Relaxed structures: Pnma NdScO3(100) on Fd-3m Si(110)

1 cell of NdScO3(100) on 2 of Si(110), with [001] along [001]; the film is strained by −2.5% and −4.0% in the plane and +2.8% along its normal. The learned potential PET-MAD placed the film on the substrate, for up to three pairs of terminations. DFT then relaxed up to 6 Å on each side of the interface, with the rest of the substrate held and the rest of the film rigid, and the same atoms of each slab alone.

The interface (4 H, 14 Nd, 42 O, 14 Sc and 48 Si atoms), relaxed in r2SCAN+rVV10:
122
Lattice="0 5.431 0 -7.6806 0 0 0 0 57.6" pbc="T T F"
H -7.673 2.223 6.962
H -3.832 2.223 6.962
H -5.749 4.58 6.962
H -1.909 4.58 6.962
Si -5.753 0.02 8.177
Si -1.913 0.02 8.177
Si -7.672 1.355 8.178
Si -3.832 1.355 8.178
Si -7.675 2.723 10.078
Si -3.835 2.723 10.078
Si -5.754 4.077 10.076
Si -1.914 4.077 10.076
Si -5.758 0.004 11.991
Si -1.918 0.004 11.991
Si -7.677 1.359 11.99
Si -3.836 1.359 11.99
Si -3.84 2.716 13.905
Si 0 2.716 13.905
Si -5.76 4.073 13.905
Si -1.92 4.073 13.905
Si -5.76 0 15.825
Si -1.92 0 15.825
Si -3.84 1.358 15.825
Si 0 1.358 15.825
Si -3.84 2.716 17.745
Si 0 2.716 17.745
Si -5.76 4.073 17.745
Si -1.92 4.073 17.745
Si -5.76 0 19.665
Si -1.92 0 19.665
Si -3.84 1.358 19.665
Si 0 1.358 19.665
Si -3.84 2.716 21.585
Si 0 2.716 21.585
Si -5.76 4.073 21.585
Si -1.92 4.073 21.585
Si -5.76 0 23.505
Si -1.92 0 23.505
Si -3.84 1.358 23.505
Si 0 1.358 23.505
Si -7.675 2.714 25.436
Si -3.851 2.714 25.436
Si -5.763 4.083 25.433
Si -1.922 4.061 25.416
Si -1.924 0.009 27.305
Si -5.763 0.002 27.36
Si -3.836 1.354 27.366
Si -0.01 1.353 27.365
Si -3.765 2.788 29.228
Si -0.091 2.787 29.227
Si -5.765 4.138 29.305
Si -1.924 4.27 29.309
O -3.665 1.976 30.725
O -0.209 1.976 30.724
Sc -3.794 0.139 31.716
Sc -0.096 0.137 31.712
Nd -5.781 2.769 31.886
O -5.785 0.549 32.066
Nd -1.941 2.856 32.276
O -1.945 5.218 32.351
O -7.357 4.001 33.01
O -4.211 4.005 33.012
O -3.592 1.356 33.528
O -0.299 1.352 33.529
Nd -5.79 0.131 34.371
O -1.942 3.439 34.593
Sc -3.862 2.938 34.825
Sc -0.027 2.931 34.826
Nd -1.949 0.276 34.966
O -5.783 2.371 34.961
O -7.288 4.602 35.934
O -4.286 4.619 35.923
O -3.471 1.897 36.547
O -0.397 1.857 36.542
Nd -5.785 2.999 37.335
O -1.966 5.089 37.468
Sc -3.868 0.209 37.719
Sc -0.027 0.208 37.718
O -5.77 0.755 37.971
Nd -1.949 2.846 38.097
O -4.259 3.947 38.882
O -7.335 3.987 38.887
O -0.422 1.232 39.532
O -3.497 1.272 39.527
Nd -5.789 0.129 40.319
O -1.929 3.47 40.444
Sc -3.867 2.923 40.697
Sc -0.026 2.923 40.695
O -5.806 2.373 40.948
Nd -1.945 0.284 41.079
O -7.311 4.613 41.867
O -4.239 4.572 41.873
O -3.471 1.897 42.508
O -0.397 1.857 42.502
Nd -5.785 2.999 43.295
O -1.966 5.089 43.428
Sc -3.868 0.209 43.679
Sc -0.027 0.208 43.679
O -5.77 0.755 43.931
Nd -1.949 2.846 44.058
O -4.259 3.947 44.842
O -7.335 3.987 44.848
O -0.422 1.232 45.493
O -3.497 1.272 45.488
Nd -5.799 0.13 46.309
O -1.958 3.479 46.455
Sc -3.878 2.912 46.691
Sc -0.042 2.908 46.69
O -5.801 2.387 46.904
Nd -1.962 0.325 47.051
O -7.402 4.591 47.877
O -4.194 4.596 47.879
O -3.493 1.788 48.428
O -0.427 1.786 48.424
Nd -5.8 2.889 49.381
Sc -7.665 0.047 49.68
Sc -3.936 0.05 49.684
O -5.801 0.687 50.07
Nd -1.962 2.749 50.109
O -1.96 0.278 50.169
O -7.616 3.69 50.569
O -3.988 3.692 50.573

The strained slab of Pnma NdScO3(100) alone (14 Nd, 42 O and 14 Sc atoms), relaxed in r2SCAN+rVV10:
70
Lattice="0 5.431 0 -7.6806 0 0 0 0 33.6" pbc="T T F"
O -3.761 2.169 7.033
O -0.14 2.169 7.033
O -5.791 0.11 7.391
Nd -5.79 3.132 7.493
O -1.951 5.116 7.48
Sc -3.8 0.366 7.848
Sc -0.101 0.365 7.846
Nd -1.95 2.963 8.217
O -7.295 4.061 9.124
O -4.285 4.065 9.123
O -3.524 1.236 9.677
O -0.376 1.232 9.676
Nd -5.794 0.07 10.454
O -1.948 3.501 10.604
Sc -3.88 2.934 10.833
Sc -0.018 2.928 10.833
O -5.788 2.316 11.071
Nd -1.952 0.294 11.239
O -7.282 4.574 12.036
O -4.304 4.59 12.028
O -0.402 1.848 12.64
O -3.476 1.888 12.646
Nd -5.79 2.99 13.434
O -1.971 5.08 13.566
Sc -3.873 0.2 13.817
Sc -0.032 0.199 13.817
O -5.775 0.746 14.07
Nd -1.954 2.837 14.196
O -4.264 3.939 14.98
O -7.339 3.979 14.986
O -0.427 1.224 15.631
O -3.502 1.264 15.626
Nd -5.793 0.12 16.418
O -1.934 3.461 16.543
Sc -3.872 2.914 16.796
Sc -0.03 2.914 16.794
O -5.811 2.364 17.047
Nd -1.95 0.276 17.178
O -7.316 4.604 17.966
O -4.244 4.563 17.972
O -0.402 1.848 18.601
O -3.476 1.888 18.607
Nd -5.79 2.99 19.394
O -1.971 5.08 19.527
Sc -3.873 0.2 19.778
Sc -0.032 0.199 19.777
O -5.775 0.746 20.03
Nd -1.954 2.837 20.157
O -4.264 3.939 20.941
O -7.339 3.979 20.947
O -0.427 1.224 21.592
O -3.502 1.264 21.587
Nd -5.804 0.121 22.408
O -1.962 3.471 22.554
Sc -3.882 2.903 22.789
Sc -0.047 2.9 22.789
O -5.806 2.379 23.003
Nd -1.967 0.316 23.15
O -7.407 4.583 23.975
O -4.199 4.587 23.977
O -3.498 1.779 24.527
O -0.431 1.777 24.523
Nd -5.805 2.88 25.48
Sc -7.67 0.039 25.779
Sc -3.941 0.041 25.783
O -5.806 0.678 26.169
Nd -1.967 2.74 26.208
O -1.965 0.269 26.268
O -7.621 3.682 26.668
O -3.993 3.684 26.672
